Relaxed point defects in Sr2HfO4 (P42/ncm)

Each is one defect in a periodic cell, named by the atoms that it adds and removes. Nearby atoms may have rearranged, and its site needn't be the most stable one. Unless it was free, the lattice is the bulk crystal's, which may come from another functional.

One O vacancy (Hf16O63Sr32, charge +2), relaxed in r2SCAN:
111
Lattice="11.6418 0 0 0 11.6418 0 0 0 12.5753" pbc="T T T"
O 10.2 1.438 0.031
Hf 11.64 2.911 0.008
O 1.439 10.199 0.032
Hf 2.912 11.639 0.008
O 4.366 4.365 0.327
O 10.193 4.363 0.287
O 4.364 10.192 0.287
O 10.213 10.212 0.262
Sr 0.086 0.084 1.831
Sr 5.891 0.071 1.825
Sr 2.833 2.831 1.838
Sr 0.071 5.89 1.826
Sr 5.91 5.91 1.84
Sr 8.663 2.814 1.859
Sr 2.816 8.661 1.859
Sr 8.66 8.656 1.862
O 8.462 0.209 2.022
O 6.081 2.644 2.045
O 2.645 6.079 2.045
O 8.517 6.069 2.044
O 0.211 8.461 2.021
O 6.071 8.517 2.044
O 2.672 0.247 2.052
O 0.249 2.672 2.053
O 3.105 3.102 4.228
O 5.568 5.564 4.212
O 11.391 5.647 4.225
O 11.346 11.341 4.214
O 5.647 11.39 4.225
O 9.068 2.999 4.268
O 9.018 9.017 4.287
O 2.995 9.07 4.268
Sr 5.732 2.989 4.411
Sr 11.606 3.062 4.401
Sr 2.992 5.732 4.411
Sr 8.802 5.729 4.425
Sr 11.56 8.672 4.37
Sr 5.73 8.8 4.426
Sr 3.064 11.607 4.399
Sr 8.676 11.558 4.371
O 1.419 1.416 6.043
O 7.319 1.424 6.015
O 1.428 7.315 6.016
O 7.29 7.286 5.972
Hf 11.611 11.609 6.09
O 4.372 1.455 6.227
O 1.454 4.369 6.224
O 7.29 4.351 6.209
Hf 5.823 5.822 6.247
O 4.355 7.292 6.206
Hf 5.84 0.003 6.265
Hf 2.909 2.908 6.272
Hf 8.751 2.901 6.312
Hf 0.004 5.839 6.266
O 10.212 7.302 6.335
Hf 2.903 8.75 6.311
Hf 8.743 8.741 6.333
O 7.3 10.208 6.332
O 10.176 4.389 6.548
O 4.388 10.177 6.547
O 10.289 1.437 6.593
O 4.355 4.357 6.561
O 1.436 10.286 6.598
O 10.234 10.236 6.781
Sr 3.126 0.096 8.127
Sr 0.094 3.125 8.127
Sr 8.541 0.107 8.154
Sr 5.888 2.887 8.155
Sr 2.89 5.889 8.156
Sr 8.622 5.877 8.156
Sr 0.107 8.539 8.154
Sr 5.876 8.619 8.156
O 5.914 0.263 8.335
O 2.629 2.63 8.318
O 8.421 2.736 8.342
O 0.267 5.91 8.335
O 6.025 6.024 8.299
O 2.739 8.419 8.342
O 8.448 8.449 8.35
O 11.414 3.066 10.507
O 5.557 3.16 10.528
O 3.161 5.553 10.529
O 8.986 5.553 10.517
O 5.556 8.987 10.517
O 11.452 9.051 10.493
O 3.065 11.411 10.508
O 9.05 11.45 10.494
Sr 2.979 2.976 10.715
Sr 8.811 2.978 10.717
Sr 5.733 5.733 10.711
Sr 11.566 5.713 10.742
Sr 2.981 8.808 10.717
Sr 8.821 8.819 10.707
Sr 5.713 11.566 10.742
Sr 11.556 11.555 10.883
O 7.273 1.448 12.245
O 1.449 7.272 12.244
O 1.441 1.439 12.289
O 7.27 7.269 12.26
O 10.177 7.289 12.512
O 7.291 10.176 12.513
Hf 8.717 0.001 12.559
O 4.362 1.449 12.558
Hf 5.819 2.914 12.572
O 1.45 4.361 12.559
O 7.279 4.36 12.573
Hf 2.916 5.818 12.572
Hf 8.725 5.819 12.558
O 4.362 7.278 12.573
Hf 0.002 8.716 12.558
Hf 5.82 8.724 12.558

One O vacancy (Hf16O63Sr32), relaxed in r2SCAN:
111
Lattice="11.6418 0 0 0 11.6418 0 0 0 12.5753" pbc="T T T"
O 4.36 1.461 0.013
Hf 5.819 2.912 0.001
O 1.46 4.361 0.013
Hf 2.911 5.82 0.001
Hf 8.727 5.818 0.009
O 10.182 7.272 0.043
Hf 5.817 8.729 0.009
Hf 11.639 8.721 0.014
O 7.271 10.183 0.042
Hf 8.72 11.64 0.014
O 4.366 4.367 0.312
O 10.181 4.363 0.323
O 4.362 10.182 0.323
O 10.193 10.194 0.318
Sr 0.09 0.091 1.839
Sr 5.892 0.087 1.858
Sr 2.828 2.829 1.855
Sr 8.648 2.837 1.862
Sr 0.086 5.893 1.858
Sr 5.892 5.894 1.862
Sr 2.836 8.649 1.862
Sr 8.637 8.638 1.862
O 2.663 0.244 2.046
O 0.243 2.664 2.046
O 8.478 0.262 2.057
O 6.066 2.671 2.052
O 2.67 6.067 2.052
O 8.465 6.056 2.056
O 0.261 8.479 2.057
O 6.055 8.467 2.056
O 3.142 3.142 4.234
O 8.986 3.16 4.237
O 5.567 5.569 4.235
O 11.391 5.589 4.234
O 3.158 8.988 4.237
O 8.972 8.973 4.236
O 5.587 11.393 4.235
O 11.393 11.395 4.22
Sr 5.739 2.993 4.426
Sr 11.562 3.013 4.424
Sr 2.992 5.74 4.426
Sr 8.806 5.739 4.427
Sr 5.738 8.807 4.427
Sr 11.556 8.78 4.423
Sr 3.012 11.563 4.424
Sr 8.779 11.557 4.423
O 1.443 1.444 6.029
O 7.28 1.454 5.969
O 1.452 7.282 5.969
O 7.275 7.277 5.972
Hf 11.633 11.634 6.213
Hf 5.829 0.003 6.287
O 4.365 1.454 6.264
O 10.197 1.453 6.285
Hf 2.911 2.912 6.285
Hf 8.733 2.91 6.286
O 1.454 4.366 6.263
O 7.275 4.366 6.27
Hf 0.002 5.83 6.286
Hf 5.82 5.821 6.278
O 4.364 7.276 6.27
O 10.186 7.278 6.291
Hf 2.909 8.734 6.286
Hf 8.73 8.731 6.287
O 1.453 10.199 6.286
O 7.278 10.188 6.29
O 4.365 4.366 6.584
O 10.184 4.372 6.587
O 4.372 10.185 6.588
O 10.19 10.191 6.57
Sr 5.893 2.843 8.149
Sr 2.841 5.894 8.149
Sr 8.647 5.896 8.147
Sr 5.896 8.648 8.148
Sr 2.926 0.088 8.153
Sr 8.664 0.079 8.155
Sr 0.086 2.928 8.153
Sr 0.078 8.665 8.155
O 6.036 0.261 8.332
O 2.689 2.692 8.333
O 8.47 2.685 8.33
O 0.26 6.036 8.332
O 6.062 6.063 8.331
O 2.684 8.47 8.33
O 8.481 8.483 8.331
O 5.574 3.16 10.528
O 11.394 3.215 10.533
O 3.159 5.575 10.528
O 8.975 5.59 10.531
O 11.364 8.921 10.544
O 5.588 8.976 10.531
O 3.213 11.396 10.532
O 8.921 11.365 10.544
Sr 2.987 2.989 10.713
Sr 8.813 2.995 10.71
Sr 5.743 5.744 10.717
Sr 11.559 5.773 10.716
Sr 2.993 8.814 10.709
Sr 8.795 8.796 10.716
Sr 5.772 11.56 10.716
Sr 11.524 11.525 10.772
O 1.445 1.446 12.25
O 7.273 1.456 12.273
O 1.455 7.274 12.274
O 7.274 7.275 12.274
O 10.184 1.453 12.552
Hf 11.639 2.917 12.565
O 7.275 4.364 12.572
O 4.363 7.276 12.572
O 1.452 10.185 12.552
Hf 2.915 11.64 12.565

One O vacancy (Hf16O63Sr32, charge +1, atomic moments summing to 0.3 μB), loosely relaxed in r2SCAN:
111
Lattice="11.6418 0 0 0 11.6418 0 0 0 12.5753" pbc="T T T"
O 4.36 1.457 0
Hf 5.819 2.914 0
O 1.459 4.358 -0.001
O 7.278 4.362 0.002
Hf 2.914 5.817 0
O 4.363 7.277 0.002
O 4.369 4.368 0.323
O 10.188 4.365 0.308
O 4.366 10.187 0.308
O 10.207 10.205 0.281
Sr 0.088 0.084 1.84
Sr 5.898 0.078 1.846
Sr 2.825 2.827 1.85
Sr 0.083 5.893 1.846
Sr 8.653 2.828 1.86
Sr 5.909 5.904 1.856
Sr 2.825 8.654 1.86
Sr 8.65 8.652 1.862
O 2.665 0.242 2.047
O 8.48 0.237 2.037
O 0.24 2.661 2.046
O 6.072 2.655 2.047
O 2.659 6.074 2.047
O 8.494 6.07 2.047
O 0.235 8.476 2.037
O 6.068 8.49 2.047
O 3.124 3.119 4.234
O 9.018 3.107 4.249
O 5.568 5.57 4.227
O 11.388 5.615 4.233
O 3.112 9.014 4.248
O 5.612 11.39 4.233
O 11.374 11.376 4.234
O 9.001 8.995 4.26
Sr 5.736 2.994 4.414
Sr 11.575 3.041 4.409
Sr 2.992 5.731 4.414
Sr 8.804 5.729 4.42
Sr 11.562 8.726 4.398
Sr 5.735 8.806 4.421
Sr 3.038 11.571 4.41
Sr 8.724 11.556 4.397
O 1.433 1.429 6.048
O 7.289 1.446 5.982
O 1.449 7.286 5.982
O 7.284 7.281 5.97
Hf 11.624 11.621 6.156
Hf 5.831 0.001 6.28
O 4.361 1.446 6.253
Hf 2.911 2.91 6.281
Hf 8.735 2.908 6.294
O 1.446 4.357 6.253
O 7.281 4.362 6.252
Hf 0.003 5.83 6.28
Hf 5.823 5.821 6.268
O 4.365 7.281 6.251
O 10.203 7.292 6.311
Hf 2.909 8.735 6.294
Hf 8.737 8.736 6.307
O 7.292 10.2 6.311
O 10.221 1.446 6.398
O 1.445 10.218 6.401
O 4.361 4.361 6.574
O 10.184 4.375 6.582
O 4.375 10.184 6.582
O 10.209 10.21 6.677
Sr 2.983 0.094 8.138
Sr 0.096 2.983 8.139
Sr 8.597 0.096 8.155
Sr 5.895 2.863 8.156
Sr 2.862 5.892 8.156
Sr 8.632 5.89 8.155
Sr 0.099 8.598 8.154
Sr 5.892 8.633 8.155
O 5.988 0.266 8.333
O 2.673 2.671 8.328
O 8.46 2.694 8.335
O 0.266 5.987 8.333
O 6.044 6.046 8.318
O 2.698 8.457 8.335
O 8.469 8.466 8.338
O 5.569 3.157 10.53
O 11.401 3.154 10.523
O 3.161 5.569 10.53
O 8.979 5.573 10.525
O 5.573 8.977 10.525
O 11.405 8.981 10.517
O 3.156 11.401 10.523
O 8.984 11.405 10.517
Sr 2.986 2.987 10.712
Sr 8.81 2.993 10.712
Sr 5.737 5.734 10.712
Sr 11.562 5.734 10.722
Sr 2.993 8.81 10.712
Sr 8.809 8.809 10.708
Sr 5.738 11.559 10.722
Sr 11.542 11.539 10.792
O 1.438 1.437 12.262
O 7.272 1.451 12.258
O 1.452 7.271 12.257
O 7.271 7.27 12.262
Hf 8.718 -0.001 12.569
O 10.195 1.443 12.57
Hf 11.64 2.915 12.572
Hf 8.726 5.819 12.571
O 10.18 7.28 12.565
Hf 0.001 8.717 12.569
Hf 5.821 8.726 12.571
O 1.444 10.194 12.57
O 7.281 10.179 12.564
Hf 2.916 11.639 12.573

One O vacancy (Hf16O63Sr32, charge +2), relaxed in HSE06:
111
Lattice="11.6418 0 0 0 11.6418 0 0 0 12.5753" pbc="T T T"
O 10.198 1.439 0.034
Hf 11.641 2.912 0.01
O 1.44 10.196 0.034
Hf 2.913 11.64 0.009
O 4.367 4.365 0.33
O 10.193 4.365 0.286
O 4.367 10.192 0.286
O 10.21 10.208 0.27
Sr 0.09 0.091 1.841
Sr 5.896 0.077 1.827
Sr 2.83 2.827 1.844
Sr 0.076 5.896 1.827
Sr 5.912 5.913 1.843
Sr 8.658 2.81 1.859
Sr 2.813 8.655 1.86
Sr 8.654 8.65 1.862
O 8.456 0.216 2.018
O 2.668 0.254 2.05
O 6.086 2.642 2.044
O 2.641 6.084 2.044
O 8.507 6.074 2.042
O 0.219 8.456 2.018
O 6.077 8.507 2.042
O 0.256 2.668 2.05
O 3.112 3.111 4.233
O 5.562 5.559 4.215
O 11.384 5.64 4.223
O 11.342 11.338 4.217
O 5.641 11.382 4.222
O 9.068 2.998 4.268
O 9.019 9.018 4.281
O 2.995 9.069 4.268
Sr 5.728 2.994 4.408
Sr 11.6 3.067 4.392
Sr 2.998 5.728 4.408
Sr 8.806 5.726 4.422
Sr 11.554 8.668 4.357
Sr 5.726 8.802 4.422
Sr 3.07 11.601 4.391
Sr 8.672 11.553 4.357
O 1.417 1.414 6.04
O 7.319 1.424 6.007
O 1.427 7.316 6.008
O 7.289 7.286 5.964
Hf 11.609 11.607 6.09
O 4.371 1.453 6.233
O 1.452 4.368 6.232
O 7.293 4.353 6.216
Hf 5.824 5.824 6.249
O 4.356 7.293 6.213
Hf 5.841 0.003 6.261
Hf 2.907 2.906 6.275
Hf 8.752 2.9 6.311
Hf 0.004 5.841 6.262
O 10.209 7.299 6.326
Hf 8.744 8.742 6.327
Hf 2.901 8.751 6.311
O 7.298 10.205 6.324
O 10.18 4.387 6.55
O 4.387 10.18 6.549
O 10.288 1.435 6.599
O 4.356 4.357 6.569
O 1.434 10.285 6.602
O 10.232 10.232 6.776
Sr 3.132 0.097 8.131
Sr 0.096 3.13 8.13
Sr 8.545 0.11 8.153
Sr 5.896 2.883 8.161
Sr 2.887 5.897 8.162
Sr 8.62 5.886 8.16
Sr 0.11 8.542 8.154
Sr 5.884 8.617 8.16
O 5.92 0.266 8.332
O 2.623 2.624 8.319
O 8.418 2.73 8.34
O 0.271 5.916 8.332
O 6.035 6.032 8.3
O 2.733 8.418 8.341
O 8.446 8.448 8.344
O 11.405 3.071 10.511
O 5.554 3.169 10.531
O 3.169 5.55 10.532
O 8.991 5.552 10.518
O 5.555 8.993 10.518
O 11.445 9.052 10.497
O 3.07 11.402 10.511
O 9.052 11.442 10.498
Sr 2.984 2.981 10.714
Sr 8.814 2.984 10.711
Sr 5.727 5.729 10.708
Sr 11.56 5.711 10.741
Sr 2.988 8.811 10.711
Sr 8.825 8.822 10.701
Sr 5.71 11.562 10.741
Sr 11.548 11.549 10.906
O 7.273 1.451 12.241
O 1.452 7.272 12.241
O 1.441 1.44 12.3
O 7.27 7.269 12.254
O 10.179 7.287 12.517
O 7.288 10.178 12.518
Hf 8.715 0.002 12.558
O 4.364 1.45 12.558
Hf 5.819 2.916 12.573
O 1.451 4.363 12.559
O 7.278 4.364 12.573
Hf 2.918 5.819 12.573
Hf 8.725 5.82 12.557
O 4.365 7.277 12.573
Hf 0.003 8.712 12.558
Hf 5.821 8.724 12.557

One O vacancy (Hf16O63Sr32, charge +1, atomic moments summing to 0.3 μB), relaxed in HSE06:
111
Lattice="11.6418 0 0 0 11.6418 0 0 0 12.5753" pbc="T T T"
O 10.193 1.447 -0.001
O 4.362 1.456 -0.001
Hf 5.82 2.914 0
O 1.457 4.361 -0.001
O 7.278 4.362 -0.001
Hf 2.915 5.818 0
O 4.363 7.277 -0.001
O 4.368 4.367 0.323
O 10.188 4.365 0.309
O 4.366 10.187 0.309
O 10.201 10.2 0.298
Sr 0.093 0.091 1.832
Sr 5.9 0.083 1.845
Sr 0.086 5.898 1.845
Sr 2.824 2.824 1.854
Sr 8.648 2.825 1.861
Sr 5.909 5.906 1.857
Sr 2.825 8.648 1.861
Sr 8.645 8.645 1.864
O 2.66 0.249 2.047
O 8.47 0.247 2.038
O 0.249 2.658 2.047
O 6.078 2.651 2.047
O 2.653 6.077 2.047
O 8.484 6.074 2.046
O 0.247 8.468 2.038
O 6.074 8.482 2.046
O 3.134 3.131 4.24
O 9.018 3.118 4.25
O 5.563 5.562 4.232
O 11.384 5.605 4.234
O 3.12 9.016 4.25
O 5.605 11.384 4.234
O 11.367 11.367 4.216
O 9.004 9.001 4.26
Sr 5.731 2.997 4.415
Sr 11.569 3.045 4.407
Sr 2.998 5.729 4.415
Sr 8.807 5.728 4.42
Sr 11.555 8.723 4.393
Sr 5.73 8.807 4.42
Sr 3.046 11.568 4.407
Sr 8.724 11.552 4.393
O 1.43 1.427 6.037
O 7.289 1.446 5.977
O 1.448 7.287 5.977
O 7.283 7.281 5.966
Hf 11.619 11.617 6.129
Hf 5.831 0.001 6.28
O 4.361 1.447 6.261
Hf 2.91 2.909 6.284
Hf 8.736 2.908 6.293
O 1.447 4.358 6.26
O 7.281 4.362 6.259
Hf 0.002 5.829 6.28
Hf 5.823 5.822 6.271
O 4.364 7.281 6.259
O 10.201 7.289 6.306
Hf 2.909 8.735 6.293
Hf 8.737 8.735 6.305
O 7.29 10.198 6.305
O 10.22 1.443 6.385
O 1.443 10.218 6.385
O 4.36 4.36 6.587
O 10.184 4.374 6.586
O 4.375 10.184 6.586
O 10.21 10.21 6.675
Sr 2.991 0.09 8.136
Sr 0.091 2.99 8.137
Sr 8.603 0.096 8.154
Sr 5.901 2.853 8.159
Sr 2.854 5.899 8.159
Sr 8.632 5.897 8.157
Sr 0.098 8.602 8.154
Sr 5.898 8.632 8.157
O 6.002 0.266 8.332
O 2.654 2.653 8.328
O 8.456 2.682 8.333
O 0.267 6 8.332
O 6.056 6.056 8.32
O 2.684 8.454 8.333
O 8.465 8.463 8.335
O 5.562 3.166 10.531
O 11.396 3.159 10.522
O 3.168 5.562 10.531
O 8.987 5.566 10.526
O 5.567 8.985 10.526
O 11.398 8.993 10.521
O 3.16 11.395 10.522
O 8.995 11.397 10.521
Sr 2.989 2.988 10.711
Sr 8.816 2.993 10.71
Sr 5.735 5.733 10.712
Sr 11.559 5.734 10.723
Sr 2.994 8.816 10.71
Sr 8.815 8.814 10.707
Sr 5.736 11.557 10.723
Sr 11.538 11.536 10.827
O 1.444 1.443 12.268
O 7.273 1.452 12.254
O 1.453 7.272 12.254
O 7.273 7.272 12.257
Hf 8.72 0 12.572
Hf 11.641 2.915 12.574
Hf 8.727 5.82 12.571
O 10.182 7.279 12.566
Hf 0.002 8.719 12.572
Hf 5.821 8.726 12.571
O 1.448 10.191 12.574
O 7.28 10.181 12.566
Hf 2.916 11.639 12.574

One O vacancy (Hf16O63Sr32), relaxed in HSE06:
111
Lattice="11.6418 0 0 0 11.6418 0 0 0 12.5753" pbc="T T T"
O 4.362 1.461 0.013
Hf 5.819 2.913 0.001
O 1.46 4.363 0.014
Hf 2.912 5.82 0.001
Hf 8.728 5.818 0.008
O 10.182 7.271 0.039
Hf 5.817 8.729 0.008
Hf 11.639 8.721 0.013
O 7.27 10.184 0.039
Hf 8.72 11.64 0.013
O 4.367 4.368 0.317
O 10.181 4.364 0.329
O 4.362 10.182 0.328
O 10.193 10.194 0.321
Sr 0.094 0.095 1.844
Sr 5.898 0.091 1.86
Sr 2.823 2.824 1.86
Sr 8.644 2.833 1.866
Sr 0.09 5.899 1.86
Sr 5.898 5.9 1.867
Sr 2.832 8.645 1.866
Sr 8.633 8.634 1.862
O 2.655 0.249 2.046
O 0.248 2.656 2.047
O 6.073 2.664 2.05
O 2.663 6.074 2.05
O 8.474 0.267 2.055
O 8.461 6.063 2.053
O 0.266 8.475 2.055
O 6.062 8.462 2.053
O 3.149 3.149 4.237
O 8.99 3.165 4.238
O 5.562 5.563 4.237
O 11.385 5.582 4.236
O 3.164 8.992 4.239
O 8.978 8.979 4.233
O 5.581 11.386 4.236
O 11.385 11.387 4.214
Sr 5.734 2.997 4.423
Sr 11.555 3.02 4.418
Sr 2.996 5.735 4.423
Sr 8.81 5.734 4.422
Sr 5.733 8.811 4.422
Sr 11.551 8.78 4.415
Sr 3.019 11.557 4.418
Sr 8.779 11.552 4.415
O 1.441 1.442 6.014
O 7.28 1.454 5.964
O 1.452 7.282 5.964
O 7.274 7.276 5.967
Hf 11.631 11.632 6.197
Hf 5.829 0.002 6.287
O 4.364 1.453 6.269
O 10.198 1.451 6.279
Hf 2.91 2.911 6.286
Hf 8.733 2.91 6.286
O 1.452 4.366 6.268
O 7.276 4.366 6.273
Hf 0.002 5.831 6.286
Hf 5.82 5.821 6.279
O 4.365 7.277 6.273
O 10.187 7.279 6.29
Hf 2.909 8.734 6.286
Hf 8.73 8.731 6.284
O 1.451 10.199 6.279
O 7.278 10.188 6.289
O 4.364 4.365 6.591
O 10.185 4.372 6.595
O 4.371 10.185 6.595
O 10.192 10.192 6.566
Sr 2.922 0.089 8.161
Sr 8.667 0.084 8.16
Sr 5.901 2.838 8.155
Sr 0.088 2.924 8.161
Sr 2.836 5.901 8.155
Sr 8.642 5.903 8.152
Sr 5.902 8.644 8.152
Sr 0.083 8.668 8.16
O 6.045 0.265 8.332
O 2.679 2.681 8.332
O 8.467 2.678 8.329
O 0.264 6.045 8.331
O 6.068 6.069 8.331
O 2.677 8.467 8.329
O 8.476 8.477 8.327
O 5.566 3.164 10.53
O 11.39 3.217 10.538
O 3.163 5.568 10.531
O 8.984 5.583 10.533
O 11.361 8.927 10.548
O 5.581 8.985 10.532
O 3.215 11.391 10.538
O 8.926 11.362 10.548
Sr 2.99 2.992 10.711
Sr 8.82 2.998 10.707
Sr 5.737 5.738 10.714
Sr 11.555 5.768 10.712
Sr 2.996 8.821 10.707
Sr 8.801 8.802 10.709
Sr 5.767 11.556 10.712
Sr 11.521 11.522 10.776
O 1.447 1.449 12.256
O 7.272 1.456 12.268
O 1.455 7.273 12.269
O 7.275 7.276 12.267
Hf 2.916 -0.001 12.569
O 10.185 1.453 12.558
Hf 11.64 2.917 12.569
O 7.275 4.364 12.571
O 4.363 7.277 12.571
O 1.452 10.186 12.558

Co in place of one Hf atom (CoHf15O64Sr32, charge -1), loosely relaxed in r2SCAN:
112
Lattice="11.6418 0 0 0 11.6418 0 0 0 12.5753" pbc="T T T"
Hf 5.823 2.907 0
Hf 2.909 5.822 -0.001
O 10.182 7.278 0.012
Hf 0.001 8.731 0.01
O 7.28 10.181 0.012
Hf 8.732 11.64 0.012
O 4.369 4.367 0.303
O 10.189 4.365 0.299
O 4.366 10.187 0.298
O 10.188 10.186 0.325
Sr 0.091 0.088 1.872
Sr 5.894 0.079 1.888
Sr 2.826 2.824 1.862
Sr 8.66 2.826 1.871
Sr 0.084 5.894 1.888
Sr 5.897 5.895 1.876
Sr 8.647 8.646 1.862
Sr 2.827 8.659 1.87
O 2.649 0.256 2.029
O 0.256 2.648 2.029
O 6.05 8.483 2.05
O 8.508 0.256 2.062
O 6.057 2.663 2.054
O 8.485 6.048 2.05
O 2.667 6.055 2.055
O 0.257 8.506 2.061
O 9.019 3.12 4.238
O 5.539 5.537 4.247
O 11.42 5.499 4.245
O 3.122 9.019 4.239
O 9.009 9.005 4.188
O 5.501 11.42 4.245
O 3.072 3.069 4.272
O 11.562 11.559 4.285
Sr 8.845 5.701 4.435
Sr 5.704 8.843 4.434
Sr 11.617 2.823 4.462
Sr 5.707 2.952 4.456
Sr 2.953 5.706 4.457
Sr 11.611 8.966 4.48
Sr 2.825 11.616 4.463
Sr 8.97 11.607 4.478
O 7.284 1.45 5.958
O 1.454 7.28 5.958
O 7.286 7.282 5.956
O 1.406 1.405 6.148
O 10.172 7.263 6.227
Hf 8.763 8.76 6.217
O 7.264 10.168 6.224
O 10.242 1.399 6.285
O 4.379 1.47 6.345
Hf 8.773 2.867 6.283
O 7.291 4.346 6.286
O 1.469 4.374 6.343
Hf 0.001 5.82 6.285
Hf 5.821 5.819 6.286
O 4.351 7.292 6.284
Hf 2.868 8.77 6.284
O 1.402 10.238 6.286
Co 0.001 11.639 6.285
Hf 5.82 11.64 6.286
Hf 2.879 2.877 6.353
O 10.234 10.234 6.421
O 4.354 4.356 6.615
O 10.188 4.357 6.613
O 4.357 10.187 6.614
Sr 2.67 0.036 8.092
Sr 8.815 0.023 8.108
Sr 0.037 2.668 8.094
Sr 5.94 2.795 8.136
Sr 2.795 5.94 8.137
Sr 8.686 5.934 8.113
Sr 5.937 8.685 8.113
Sr 0.026 8.812 8.106
O 0.077 0.076 8.283
O 6.141 0.218 8.325
O 8.523 2.621 8.33
O 0.219 6.135 8.325
O 6.101 6.099 8.325
O 2.624 8.521 8.331
O 8.571 8.57 8.298
O 2.636 2.638 8.381
O 11.383 3.135 10.507
O 5.593 3.156 10.52
O 3.16 5.588 10.52
O 8.978 5.582 10.516
O 5.582 8.974 10.515
O 11.382 8.992 10.54
O 3.136 11.38 10.508
O 8.994 11.383 10.541
Sr 2.994 2.991 10.708
Sr 8.814 2.978 10.7
Sr 5.746 5.744 10.695
Sr 11.564 5.746 10.682
Sr 2.978 8.809 10.701
Sr 8.813 8.814 10.708
Sr 5.748 11.558 10.682
Sr 11.554 11.551 10.699
O 1.454 1.452 12.245
O 7.275 1.451 12.272
O 1.453 7.273 12.273
O 7.273 7.271 12.268
O 4.363 1.457 12.557
O 10.181 1.459 12.573
Hf 0.001 2.908 12.557
O 1.46 4.36 12.558
O 7.276 4.364 12.572
Hf 8.733 5.817 12.571
O 4.367 7.274 12.573
Hf 5.819 8.731 12.57
O 1.46 10.18 12.572
Hf 2.909 11.64 12.558

Co in place of one Hf atom (CoHf15O64Sr32, charge +1, atomic moments summing to 1.9 μB), loosely relaxed in r2SCAN:
112
Lattice="11.6418 0 0 0 11.6418 0 0 0 12.5753" pbc="T T T"
O 4.357 1.458 0.001
Hf 5.822 2.911 0
O 1.46 4.355 0
Hf 2.913 5.82 0
Hf 0 8.73 0
Hf 8.731 11.64 0
O 4.369 4.367 0.3
O 10.192 4.363 0.292
O 4.365 10.19 0.292
O 10.199 10.197 0.305
Sr 0.081 0.077 1.843
Sr 5.908 0.079 1.865
Sr 2.821 2.819 1.856
Sr 8.666 2.823 1.859
Sr 0.081 5.906 1.865
Sr 5.897 5.894 1.871
Sr 2.825 8.665 1.859
Sr 8.66 8.658 1.853
O 2.621 0.239 2.044
O 0.241 2.619 2.045
O 8.532 0.243 2.059
O 6.062 2.663 2.055
O 2.665 6.061 2.055
O 8.495 6.054 2.052
O 0.245 8.531 2.059
O 6.056 8.492 2.052
O 9.039 3.083 4.249
O 11.441 5.517 4.244
O 3.085 9.036 4.249
O 9.054 9.05 4.194
O 5.516 11.441 4.244
O 3.038 3.034 4.3
O 5.527 5.527 4.261
Sr 5.709 2.943 4.434
Sr 11.627 2.92 4.443
Sr 2.944 5.706 4.434
Sr 8.852 5.687 4.414
Sr 5.689 8.851 4.414
Sr 2.921 11.624 4.442
Sr 11.612 8.859 4.462
O 11.549 11.546 4.454
Sr 8.862 11.608 4.462
O 7.294 7.29 5.933
O 7.286 1.45 5.971
O 1.454 7.283 5.971
O 1.368 1.364 6.131
O 10.187 7.28 6.211
Hf 8.74 8.738 6.196
O 7.28 10.183 6.208
O 10.267 1.375 6.283
Hf 8.754 2.885 6.285
O 7.295 4.343 6.285
Hf 0.001 5.819 6.286
Hf 5.821 5.819 6.286
O 4.347 7.295 6.285
Hf 2.887 8.753 6.285
O 1.375 10.264 6.285
Co 0.001 11.64 6.285
Hf 5.821 11.64 6.286
O 4.362 1.455 6.362
Hf 2.903 2.901 6.375
O 1.455 4.358 6.36
O 10.273 10.272 6.438
O 4.347 4.348 6.639
O 10.188 4.356 6.599
O 4.356 10.188 6.6
Sr 2.779 0.029 8.108
Sr 8.721 0.015 8.127
O 0.092 0.091 8.116
Sr 0.03 2.778 8.108
Sr 8.696 5.932 8.136
Sr 0.018 8.719 8.126
Sr 5.935 8.695 8.136
Sr 5.955 2.788 8.156
Sr 2.789 5.952 8.156
O 6.126 0.198 8.327
O 8.559 2.602 8.321
O 0.2 6.122 8.327
O 6.113 6.112 8.311
O 2.605 8.556 8.321
O 8.605 8.602 8.27
O 2.586 2.585 8.376
O 5.586 3.145 10.518
O 11.396 3.107 10.51
O 3.148 5.584 10.518
O 8.978 5.578 10.514
O 5.578 8.975 10.515
O 11.399 9.019 10.524
O 3.112 11.395 10.51
O 9.022 11.399 10.525
Sr 2.982 2.98 10.716
Sr 8.818 2.973 10.711
Sr 5.745 5.743 10.7
Sr 11.562 5.733 10.706
Sr 2.975 8.815 10.711
Sr 8.819 8.818 10.715
Sr 5.736 11.559 10.705
Sr 11.563 11.561 10.727
O 1.443 1.441 12.264
O 7.277 1.448 12.278
O 1.45 7.275 12.278
O 7.273 7.271 12.27
O 10.196 1.443 12.574
Hf 0.001 2.908 12.57
O 7.278 4.362 12.572
Hf 8.729 5.818 12.57
O 4.364 7.276 12.573
O 10.182 7.283 12.569
Hf 5.821 8.727 12.57
O 1.446 10.194 12.571
O 7.285 10.18 12.568
Hf 2.91 11.64 12.569
